Relaxed structures from a DFT study of the reaction SiH2Cl2(g) → SiHCl2* + H* (dissociative adsorption; SiHCl2 goes to the Si atom and H to the Ge atom) at the two atoms of one dimer (bare Si and bare Ge) on clean Si0.5Ge0.5(001)-2×1, strained to the lattice of Si (−2.0%)

They can include metastable forms and reference structures, such as a clean host or a free molecule. Learned potentials proposed many of the starting structures, and made any amorphous part.

A slab (Ge56H32Si56), relaxed in r2SCAN+rVV10 with the first 64 atoms held:
144
Lattice="15.3748 0 0 0 15.3748 0 0 0 27.5" pbc="T T F"
H 1.922 0.803 6.033
H 5.766 0.766 6
H 9.609 0.803 6.033
H 13.453 0.766 6
H 1.922 3.04 6.033
H 9.609 3.04 6.033
H 5.766 3.078 6
H 13.453 3.078 6
H 1.922 4.647 6.033
H 5.766 4.647 6.033
H 9.609 4.61 6
H 13.453 4.61 6
H 1.922 6.884 6.033
H 5.766 6.884 6.033
H 9.609 6.921 6
H 13.453 6.921 6
H 1.922 8.453 6
H 5.766 8.453 6
H 9.609 8.453 6
H 13.453 8.491 6.033
H 13.453 10.728 6.033
H 1.922 10.765 6
H 5.766 10.765 6
H 9.609 10.765 6
H 1.922 12.335 6.033
H 5.766 12.335 6.033
H 9.609 12.297 6
H 13.453 12.335 6.033
H 1.922 14.571 6.033
H 5.766 14.571 6.033
H 9.609 14.609 6
H 13.453 14.571 6.033
Si 1.922 1.922 7.018
Ge 5.766 1.922 7.018
Si 9.609 1.922 7.018
Ge 13.453 1.922 7.018
Si 1.922 5.766 7.018
Si 5.766 5.766 7.018
Ge 9.609 5.766 7.018
Ge 13.453 5.766 7.018
Ge 1.922 9.609 7.018
Ge 5.766 9.609 7.018
Ge 9.609 9.609 7.018
Si 13.453 9.609 7.018
Si 1.922 13.453 7.018
Si 5.766 13.453 7.018
Ge 9.609 13.453 7.018
Si 13.453 13.453 7.018
Si 0 1.922 8.424
Ge 3.844 1.922 8.424
Si 7.687 1.922 8.424
Ge 11.531 1.922 8.424
Ge 0 5.766 8.424
Si 3.844 5.766 8.424
Ge 7.687 5.766 8.424
Ge 11.531 5.766 8.424
Ge 0 9.609 8.424
Si 3.844 9.609 8.424
Si 7.687 9.609 8.424
Si 11.531 9.609 8.424
Ge 0 13.453 8.424
Ge 3.844 13.453 8.424
Si 7.687 13.453 8.424
Si 11.531 13.453 8.424
Si 7.665 0 9.788
Si 15.319 0.028 9.813
Ge 7.678 3.819 9.836
Si 11.611 3.846 9.827
Ge 15.338 3.815 9.843
Si 3.899 3.869 9.789
Ge 3.826 7.688 9.818
Ge 11.529 7.718 9.848
Si 15.341 7.685 9.825
Ge 3.883 11.502 9.837
Si 7.697 11.528 9.768
Si 11.562 11.532 9.777
Si 15.37 11.533 9.814
Ge 7.653 7.714 9.851
Ge 11.548 15.343 9.859
Ge 3.831 15.373 9.87
Si 1.848 0.029 11.147
Ge 1.983 3.814 11.145
Si 1.866 7.716 11.141
Si 1.91 11.511 11.119
Si 9.622 11.535 11.075
Si 9.558 15.354 11.147
Ge 9.677 3.811 11.162
Si 9.587 7.735 11.189
Si 13.467 0.002 11.299
Ge 5.753 3.844 11.321
Si 13.451 3.822 11.307
Ge 5.725 7.699 11.348
Ge 13.466 7.708 11.321
Ge 5.842 11.518 11.299
Ge 13.472 11.544 11.27
Ge 5.785 15.365 11.312
Si 9.589 13.419 12.449
Si 1.923 1.896 12.524
Si 9.601 1.871 12.51
Ge 1.917 5.79 12.535
Si 1.905 9.628 12.467
Si 9.603 9.668 12.476
Ge 1.906 13.448 12.493
Ge 9.627 5.793 12.553
Si 13.442 1.915 12.687
Si 13.492 9.636 12.737
Si 13.496 13.477 12.706
Ge 5.718 1.915 12.808
Ge 13.493 5.736 12.782
Ge 5.757 5.765 12.827
Ge 5.766 9.622 12.834
Ge 5.789 13.435 12.808
Ge 0.041 1.863 14.041
Ge 11.467 2.038 14.05
Si 0.101 9.541 14.002
Si 3.674 9.699 14.034
Ge 11.466 9.743 14.013
Ge 11.467 13.303 13.977
Ge 7.791 1.786 14.1
Si 3.688 1.993 14.081
Si 0.098 5.908 14.123
Si 7.834 9.544 14.069
Si 3.744 13.272 14.078
Si 7.84 13.541 14.057
Si 0.047 13.567 14.069
Ge 3.755 5.634 14.222
Ge 11.493 5.604 14.185
Ge 7.776 5.94 14.192
Si 2.793 7.695 14.82
Si 8.731 11.545 14.815
Si 0.947 11.561 14.778
Si 0.954 3.886 14.85
Ge 10.563 7.696 14.918
Ge 2.855 15.306 14.882
Ge 10.545 15.341 14.857
Ge 8.722 3.853 14.979
Si 0.567 7.764 15.525
Si 8.273 7.814 15.643
Si 8.264 15.303 15.601
Si 11.026 3.776 15.681
Ge 3.218 11.482 15.662
Ge 11.01 11.539 15.699
Ge 0.474 15.368 15.691
Ge 3.212 3.739 15.753

A slab (Cl2Ge56H34Si57), relaxed in r2SCAN+rVV10 with the first 64 atoms held:
149
Lattice="15.3748 0 0 0 15.3748 0 0 0 27.5" pbc="T T F"
H 1.922 0.803 6.033
H 5.766 0.766 6
H 9.609 0.803 6.033
H 13.453 0.766 6
H 1.922 3.04 6.033
H 9.609 3.04 6.033
H 5.766 3.078 6
H 13.453 3.078 6
H 1.922 4.647 6.033
H 5.766 4.647 6.033
H 9.609 4.61 6
H 13.453 4.61 6
H 1.922 6.884 6.033
H 5.766 6.884 6.033
H 9.609 6.921 6
H 13.453 6.921 6
H 1.922 8.453 6
H 5.766 8.453 6
H 9.609 8.453 6
H 13.453 8.491 6.033
H 13.453 10.728 6.033
H 1.922 10.765 6
H 5.766 10.765 6
H 9.609 10.765 6
H 1.922 12.335 6.033
H 5.766 12.335 6.033
H 9.609 12.297 6
H 13.453 12.335 6.033
H 1.922 14.571 6.033
H 5.766 14.571 6.033
H 9.609 14.609 6
H 13.453 14.571 6.033
Si 1.922 1.922 7.018
Ge 5.766 1.922 7.018
Si 9.609 1.922 7.018
Ge 13.453 1.922 7.018
Si 1.922 5.766 7.018
Si 5.766 5.766 7.018
Ge 9.609 5.766 7.018
Ge 13.453 5.766 7.018
Ge 1.922 9.609 7.018
Ge 5.766 9.609 7.018
Ge 9.609 9.609 7.018
Si 13.453 9.609 7.018
Si 1.922 13.453 7.018
Si 5.766 13.453 7.018
Ge 9.609 13.453 7.018
Si 13.453 13.453 7.018
Si 0 1.922 8.424
Ge 3.844 1.922 8.424
Si 7.687 1.922 8.424
Ge 11.531 1.922 8.424
Ge 0 5.766 8.424
Si 3.844 5.766 8.424
Ge 7.687 5.766 8.424
Ge 11.531 5.766 8.424
Ge 0 9.609 8.424
Si 3.844 9.609 8.424
Si 7.687 9.609 8.424
Si 11.531 9.609 8.424
Ge 0 13.453 8.424
Ge 3.844 13.453 8.424
Si 7.687 13.453 8.424
Si 11.531 13.453 8.424
Si 7.665 0 9.788
Si 15.318 0.028 9.814
Ge 7.677 3.817 9.835
Si 11.609 3.846 9.828
Ge 15.337 3.815 9.842
Si 3.901 3.869 9.79
Ge 3.826 7.687 9.818
Ge 7.653 7.714 9.849
Ge 11.529 7.719 9.847
Si 15.342 7.686 9.825
Ge 3.883 11.502 9.838
Si 7.697 11.529 9.768
Si 11.561 11.531 9.778
Si 15.371 11.533 9.813
Ge 11.548 15.343 9.86
Ge 3.829 15.373 9.87
Si 1.847 0.024 11.148
Ge 1.984 3.813 11.143
Si 1.867 7.713 11.141
Si 1.909 11.508 11.12
Si 9.62 11.531 11.077
Si 9.558 15.354 11.148
Ge 9.672 3.805 11.163
Si 9.586 7.732 11.185
Si 13.466 0.005 11.3
Ge 5.755 3.845 11.322
Si 13.451 3.825 11.307
Ge 5.725 7.698 11.346
Ge 13.467 7.712 11.32
Ge 5.843 11.517 11.299
Ge 13.474 11.547 11.27
Ge 5.783 15.367 11.311
Si 9.587 13.418 12.447
Si 1.925 1.893 12.521
Si 9.601 1.868 12.516
Ge 1.92 5.786 12.537
Ge 9.626 5.788 12.542
Si 1.905 9.623 12.467
Si 9.603 9.663 12.476
Ge 1.902 13.443 12.496
Si 13.442 1.919 12.687
Si 13.496 9.639 12.737
Si 13.498 13.48 12.706
Ge 5.72 1.915 12.809
Ge 13.496 5.742 12.779
Ge 5.769 5.767 12.828
Ge 5.77 9.619 12.833
Ge 5.784 13.436 12.805
Ge 0.044 1.868 14.037
Si 0.105 9.543 14.002
Si 3.678 9.7 14.029
Ge 11.467 9.759 14.005
Ge 11.465 13.323 13.972
Ge 7.791 1.788 14.108
Si 3.688 1.991 14.08
Ge 11.472 2.056 14.058
Si 0.097 5.913 14.126
Si 7.835 9.529 14.073
Si 3.742 13.27 14.08
Si 7.833 13.544 14.052
Si 0.045 13.569 14.076
Ge 3.765 5.63 14.218
Ge 11.483 5.625 14.157
Ge 7.789 5.949 14.194
Si 0.957 3.892 14.846
Si 2.805 7.692 14.809
Si 8.711 11.542 14.797
Si 0.945 11.561 14.783
Ge 10.582 7.719 14.94
Ge 2.853 15.305 14.883
Ge 10.548 15.36 14.859
Ge 8.726 3.857 14.979
Si 0.582 7.767 15.521
Si 8.265 15.3 15.602
Ge 0.473 0.001 15.69
Ge 3.214 3.738 15.75
Si 11.031 3.807 15.673
Si 8.275 7.815 15.671
Ge 3.219 11.478 15.663
Ge 10.985 11.555 15.674
Cl 12.405 7.728 17.452
Cl 14.153 10.606 17.58
Si 12.779 9.439 18.538
H 11.516 10.18 18.665
H 13.355 9.013 19.823

A slab (Cl2Ge56H34Si57), relaxed in r2SCAN+rVV10 with the first 64 atoms held:
149
Lattice="15.3748 0 0 0 15.3748 0 0 0 27.5" pbc="T T F"
H 1.922 0.803 6.033
H 5.766 0.766 6
H 9.609 0.803 6.033
H 13.453 0.766 6
H 1.922 3.04 6.033
H 9.609 3.04 6.033
H 5.766 3.078 6
H 13.453 3.078 6
H 1.922 4.647 6.033
H 5.766 4.647 6.033
H 9.609 4.61 6
H 13.453 4.61 6
H 1.922 6.884 6.033
H 5.766 6.884 6.033
H 9.609 6.921 6
H 13.453 6.921 6
H 1.922 8.453 6
H 5.766 8.453 6
H 9.609 8.453 6
H 13.453 8.491 6.033
H 13.453 10.728 6.033
H 1.922 10.765 6
H 5.766 10.765 6
H 9.609 10.765 6
H 1.922 12.335 6.033
H 5.766 12.335 6.033
H 9.609 12.297 6
H 13.453 12.335 6.033
H 1.922 14.571 6.033
H 5.766 14.571 6.033
H 9.609 14.609 6
H 13.453 14.571 6.033
Si 1.922 1.922 7.018
Ge 5.766 1.922 7.018
Si 9.609 1.922 7.018
Ge 13.453 1.922 7.018
Si 1.922 5.766 7.018
Si 5.766 5.766 7.018
Ge 9.609 5.766 7.018
Ge 13.453 5.766 7.018
Ge 1.922 9.609 7.018
Ge 5.766 9.609 7.018
Ge 9.609 9.609 7.018
Si 13.453 9.609 7.018
Si 1.922 13.453 7.018
Si 5.766 13.453 7.018
Ge 9.609 13.453 7.018
Si 13.453 13.453 7.018
Si 0 1.922 8.424
Ge 3.844 1.922 8.424
Si 7.687 1.922 8.424
Ge 11.531 1.922 8.424
Ge 0 5.766 8.424
Si 3.844 5.766 8.424
Ge 7.687 5.766 8.424
Ge 11.531 5.766 8.424
Ge 0 9.609 8.424
Si 3.844 9.609 8.424
Si 7.687 9.609 8.424
Si 11.531 9.609 8.424
Ge 0 13.453 8.424
Ge 3.844 13.453 8.424
Si 7.687 13.453 8.424
Si 11.531 13.453 8.424
Si 7.667 0 9.789
Si 15.318 0.029 9.814
Ge 7.679 3.819 9.838
Si 11.607 3.846 9.829
Ge 15.335 3.814 9.843
Si 3.898 3.868 9.789
Ge 3.827 7.688 9.818
Ge 11.535 7.716 9.844
Si 15.341 7.686 9.825
Ge 3.883 11.502 9.837
Si 7.695 11.528 9.768
Si 11.562 11.532 9.775
Si 15.369 11.533 9.814
Ge 7.657 7.714 9.852
Ge 11.548 15.344 9.858
Ge 3.831 15.373 9.871
Si 1.848 0.029 11.147
Ge 1.981 3.815 11.144
Si 1.867 7.719 11.14
Si 1.909 11.512 11.118
Si 9.621 11.534 11.071
Si 9.561 15.354 11.148
Ge 9.675 3.81 11.171
Si 9.597 7.733 11.183
Si 13.465 0.003 11.299
Ge 5.751 3.841 11.32
Si 13.448 3.822 11.308
Ge 5.726 7.701 11.347
Ge 13.466 7.71 11.322
Ge 5.84 11.519 11.299
Ge 13.471 11.544 11.269
Ge 5.786 15.362 11.314
Si 9.581 13.419 12.442
Si 1.921 1.896 12.525
Si 9.598 1.868 12.517
Ge 1.914 5.791 12.531
Si 1.904 9.63 12.47
Si 9.605 9.662 12.462
Ge 1.904 13.448 12.493
Ge 9.619 5.799 12.555
Si 13.437 1.915 12.689
Si 13.484 9.638 12.738
Si 13.488 13.478 12.704
Ge 5.717 1.912 12.81
Ge 13.489 5.736 12.78
Ge 5.751 5.764 12.822
Ge 5.766 9.622 12.835
Ge 5.792 13.433 12.812
Ge 0.037 1.859 14.042
Si 0.096 9.539 14.002
Si 7.854 9.547 14.033
Si 3.676 9.702 14.036
Ge 11.458 9.762 14.014
Ge 11.455 13.304 13.966
Si 7.855 13.527 14.044
Ge 7.786 1.776 14.11
Si 3.687 1.995 14.082
Ge 11.465 2.038 14.058
Si 0.095 5.905 14.118
Si 3.743 13.275 14.077
Si 0.042 13.563 14.066
Ge 3.751 5.638 14.218
Ge 11.489 5.612 14.185
Ge 7.765 5.929 14.191
Si 0.953 3.882 14.848
Si 2.79 7.698 14.819
Si 0.941 11.557 14.781
Ge 10.564 7.706 14.911
Ge 2.853 15.308 14.884
Ge 10.539 15.341 14.856
Ge 8.714 3.844 14.984
Si 8.644 11.535 14.958
Si 0.562 7.76 15.522
Si 8.262 7.82 15.615
Si 8.259 15.285 15.599
Ge 3.21 3.742 15.75
Si 11.019 3.783 15.678
Ge 3.213 11.486 15.66
Ge 11.01 11.558 15.701
Ge 0.471 15.363 15.688
Cl 7.362 11.489 17.163
H 9.615 9.764 17.729
Si 8.442 10.238 18.471
H 7.486 9.218 18.919
Cl 9.028 11.392 20.037

A slab (Cl2Ge56H34Si57), relaxed in r2SCAN+rVV10 with the first 64 atoms held:
149
Lattice="15.3748 0 0 0 15.3748 0 0 0 27.5" pbc="T T F"
H 1.922 0.803 6.033
H 5.766 0.766 6
H 9.609 0.803 6.033
H 13.453 0.766 6
H 1.922 3.04 6.033
H 9.609 3.04 6.033
H 5.766 3.078 6
H 13.453 3.078 6
H 1.922 4.647 6.033
H 5.766 4.647 6.033
H 9.609 4.61 6
H 13.453 4.61 6
H 1.922 6.884 6.033
H 5.766 6.884 6.033
H 9.609 6.921 6
H 13.453 6.921 6
H 1.922 8.453 6
H 5.766 8.453 6
H 9.609 8.453 6
H 13.453 8.491 6.033
H 13.453 10.728 6.033
H 1.922 10.765 6
H 5.766 10.765 6
H 9.609 10.765 6
H 1.922 12.335 6.033
H 5.766 12.335 6.033
H 9.609 12.297 6
H 13.453 12.335 6.033
H 1.922 14.571 6.033
H 5.766 14.571 6.033
H 9.609 14.609 6
H 13.453 14.571 6.033
Si 1.922 1.922 7.018
Ge 5.766 1.922 7.018
Si 9.609 1.922 7.018
Ge 13.453 1.922 7.018
Si 1.922 5.766 7.018
Si 5.766 5.766 7.018
Ge 9.609 5.766 7.018
Ge 13.453 5.766 7.018
Ge 1.922 9.609 7.018
Ge 5.766 9.609 7.018
Ge 9.609 9.609 7.018
Si 13.453 9.609 7.018
Si 1.922 13.453 7.018
Si 5.766 13.453 7.018
Ge 9.609 13.453 7.018
Si 13.453 13.453 7.018
Si 0 1.922 8.424
Ge 3.844 1.922 8.424
Si 7.687 1.922 8.424
Ge 11.531 1.922 8.424
Ge 0 5.766 8.424
Si 3.844 5.766 8.424
Ge 7.687 5.766 8.424
Ge 11.531 5.766 8.424
Ge 0 9.609 8.424
Si 3.844 9.609 8.424
Si 7.687 9.609 8.424
Si 11.531 9.609 8.424
Ge 0 13.453 8.424
Ge 3.844 13.453 8.424
Si 7.687 13.453 8.424
Si 11.531 13.453 8.424
Si 7.667 -0.001 9.789
Si 15.318 0.028 9.814
Ge 7.681 3.818 9.836
Si 11.61 3.847 9.83
Ge 15.335 3.815 9.845
Si 3.898 3.868 9.788
Ge 3.824 7.687 9.817
Ge 7.652 7.713 9.848
Ge 11.531 7.718 9.847
Si 15.342 7.684 9.826
Ge 3.882 11.503 9.834
Si 7.697 11.53 9.765
Si 11.562 11.531 9.778
Si 15.37 11.533 9.814
Ge 11.549 15.343 9.86
Ge 3.831 15.373 9.871
Si 1.848 0.026 11.148
Ge 1.982 3.814 11.145
Si 1.867 7.713 11.144
Si 1.91 11.51 11.117
Si 9.62 11.536 11.073
Ge 9.676 3.81 11.168
Si 9.587 7.729 11.182
Si 9.56 15.352 11.15
Si 13.467 0.005 11.302
Ge 5.754 3.839 11.315
Si 13.449 3.828 11.314
Ge 5.724 7.697 11.343
Ge 13.468 7.707 11.322
Ge 5.842 11.523 11.291
Ge 13.473 11.545 11.272
Ge 5.786 15.364 11.312
Si 1.924 1.894 12.523
Si 9.599 1.868 12.514
Ge 1.919 5.786 12.542
Si 1.913 9.627 12.465
Si 9.594 9.664 12.462
Ge 1.907 13.444 12.495
Si 9.595 13.416 12.454
Ge 9.632 5.794 12.556
Si 13.441 1.918 12.69
Si 13.495 9.634 12.736
Si 13.499 13.479 12.708
Ge 5.719 1.913 12.808
Ge 13.49 5.743 12.795
Ge 5.764 5.759 12.815
Ge 5.77 9.627 12.819
Ge 5.792 13.434 12.808
Ge 0.043 1.87 14.04
Si 0.109 9.549 13.998
Si 3.689 9.704 14.025
Ge 11.452 9.741 13.986
Ge 11.472 13.309 13.986
Ge 7.79 1.785 14.104
Si 3.689 1.99 14.08
Ge 11.466 2.046 14.054
Si 0.098 5.915 14.135
Si 7.829 9.536 14.058
Si 3.747 13.27 14.08
Si 7.843 13.537 14.06
Si 0.048 13.573 14.074
Ge 3.771 5.62 14.215
Ge 11.481 5.62 14.193
Ge 7.775 5.946 14.182
Si 2.832 7.69 14.799
Si 8.724 11.535 14.809
Si 0.953 11.568 14.779
Si 0.957 3.893 14.855
Ge 2.856 15.304 14.883
Ge 10.548 15.348 14.864
Ge 8.715 3.857 14.975
Ge 10.55 7.715 14.966
Si 0.616 7.773 15.508
Si 8.264 15.301 15.603
Ge 0.476 0.001 15.692
Si 11.016 3.785 15.681
Si 8.224 7.817 15.657
Ge 3.224 11.478 15.661
Ge 11.007 11.522 15.679
Ge 3.217 3.735 15.755
H 13.472 9.091 16.655
H 11.187 8.279 17.002
Si 12.573 8.369 17.571
Cl 13.204 6.449 17.814
Cl 12.459 9.325 19.358
